Relaxed structures: Fm-3m KH(100) on P63/mmc MoSe2(0001)

3 cells of KH(100) on 5 of MoSe2(0001), with [001] along [1-100]; the film is strained by +1.9% and −1.9% in the plane and +0.2% along its normal. The learned potential PET-MAD placed the film on the substrate, for up to three pairs of terminations. DFT then relaxed up to 6 Å on each side of the interface, with the rest of the substrate held and the rest of the film rigid, and the same atoms of each slab alone.

The interface (21 H, 21 K, 20 Mo and 40 Se atoms), relaxed in r2SCAN+rVV10:
102
Lattice="0 5.733 0 -8.2749 -2.8665 0 0 0 57.6" pbc="T T F"
Se -6.615 -1.911 7.23
Se -8.27 0.955 7.23
Se -4.96 0.955 7.23
Se -1.65 0.955 7.23
Se -3.305 3.822 7.23
Mo -8.272 -0.956 8.885
Mo -4.962 -0.956 8.885
Mo -6.617 1.91 8.885
Mo -3.307 1.91 8.885
Mo -1.652 4.777 8.885
Se -6.617 -1.912 10.534
Se -8.273 0.954 10.534
Se -4.963 0.954 10.534
Se -1.653 0.954 10.534
Se -3.308 3.821 10.534
Se -4.965 -0.956 13.819
Se -6.62 1.911 13.819
Se -3.31 1.911 13.819
Se 0 1.911 13.819
Se -1.655 4.777 13.819
Mo -6.62 -1.911 15.478
Mo -4.965 0.956 15.478
Mo -1.655 0.956 15.478
Mo -3.31 3.822 15.478
Mo 0 3.822 15.478
Se -4.965 -0.956 17.137
Se -6.62 1.911 17.137
Se -3.31 1.911 17.137
Se 0 1.911 17.137
Se -1.655 4.777 17.137
Se -6.62 -1.911 20.382
Se -4.965 0.956 20.382
Se -1.655 0.956 20.382
Se -3.31 3.822 20.382
Se 0 3.822 20.382
Mo -4.965 -0.956 22.041
Mo -6.62 1.911 22.041
Mo -3.31 1.911 22.041
Mo 0 1.911 22.041
Mo -1.655 4.777 22.041
Se -6.62 -1.911 23.7
Se -4.965 0.956 23.7
Se -1.655 0.956 23.7
Se -3.31 3.822 23.7
Se 0 3.822 23.7
Se -4.965 -0.969 26.959
Se -6.621 1.897 26.957
Se -3.311 1.898 26.959
Se -0.001 1.895 26.957
Se -1.656 4.764 26.957
Mo -6.62 -1.926 28.614
Mo -4.968 0.943 28.615
Mo -1.655 0.941 28.615
Mo -3.309 3.811 28.614
Mo -0.002 3.808 28.612
Se -8.274 -0.963 30.27
Se -4.966 -0.973 30.271
Se -6.628 1.899 30.273
Se -3.311 1.893 30.269
Se -1.65 4.763 30.275
K -0.179 0.443 33.421
K -5.689 0.467 33.418
K -2.939 3.345 33.416
H -2.936 0.453 33.484
H -5.693 3.325 33.478
H -0.177 3.339 33.456
H -5.694 0.451 36.244
H -0.174 0.45 36.243
H -2.931 3.318 36.244
K -2.934 0.452 36.263
K -5.689 3.317 36.26
K -0.175 3.314 36.255
K -5.69 0.446 39.067
H -2.932 0.446 39.067
K -0.174 0.446 39.067
H -5.69 3.312 39.067
K -2.932 3.312 39.067
H -0.174 3.312 39.067
H -5.69 0.446 41.885
K -2.932 0.446 41.885
H -0.174 0.446 41.885
K -5.69 3.312 41.885
H -2.932 3.312 41.885
K -0.174 3.312 41.885
K -5.69 0.446 44.703
H -2.932 0.446 44.703
K -0.174 0.446 44.703
H -5.69 3.312 44.703
K -2.932 3.312 44.703
H -0.174 3.312 44.703
H -5.691 0.447 47.518
H -0.174 0.447 47.518
K -2.923 0.454 47.514
K -5.682 3.32 47.514
H -2.933 3.314 47.518
K -0.165 3.32 47.514
K -5.692 0.445 50.331
H -2.939 0.44 50.284
K -0.176 0.445 50.331
H -5.698 3.307 50.284
K -2.934 3.312 50.331
H -0.181 3.307 50.284

The strained slab of Fm-3m KH(100) alone (21 H and 21 K atoms), relaxed in r2SCAN+rVV10:
42
Lattice="0 5.733 0 -8.2749 -2.8665 0 0 0 30.24" pbc="T T F"
K -5.695 0.44 6.675
H -2.944 0.432 6.729
K -0.178 0.432 6.677
H -5.703 3.3 6.722
K -2.937 3.308 6.676
H -0.187 3.293 6.717
H -5.698 0.435 9.499
K -2.931 0.433 9.508
H -0.18 0.43 9.499
K -5.688 3.296 9.501
H -2.938 3.301 9.497
K -0.173 3.297 9.5
K -5.684 0.427 12.301
H -2.926 0.427 12.301
K -0.168 0.427 12.301
H -5.684 3.293 12.301
K -2.926 3.293 12.301
H -0.168 3.293 12.301
H -5.684 0.427 15.119
K -2.926 0.427 15.119
H -0.168 0.427 15.119
K -5.684 3.293 15.119
H -2.926 3.293 15.119
K -0.168 3.293 15.119
K -5.684 0.427 17.937
H -2.926 0.427 17.937
K -0.168 0.427 17.937
H -5.684 3.293 17.937
K -2.926 3.293 17.937
H -0.168 3.293 17.937
K -2.917 0.435 20.747
K -5.676 3.301 20.747
K -0.159 3.301 20.747
H -5.685 0.429 20.751
H -0.168 0.428 20.751
H -2.927 3.295 20.751
H -2.933 0.422 23.518
H -5.692 3.288 23.518
H -0.175 3.288 23.518
K -5.686 0.426 23.565
K -0.17 0.426 23.565
K -2.928 3.293 23.565
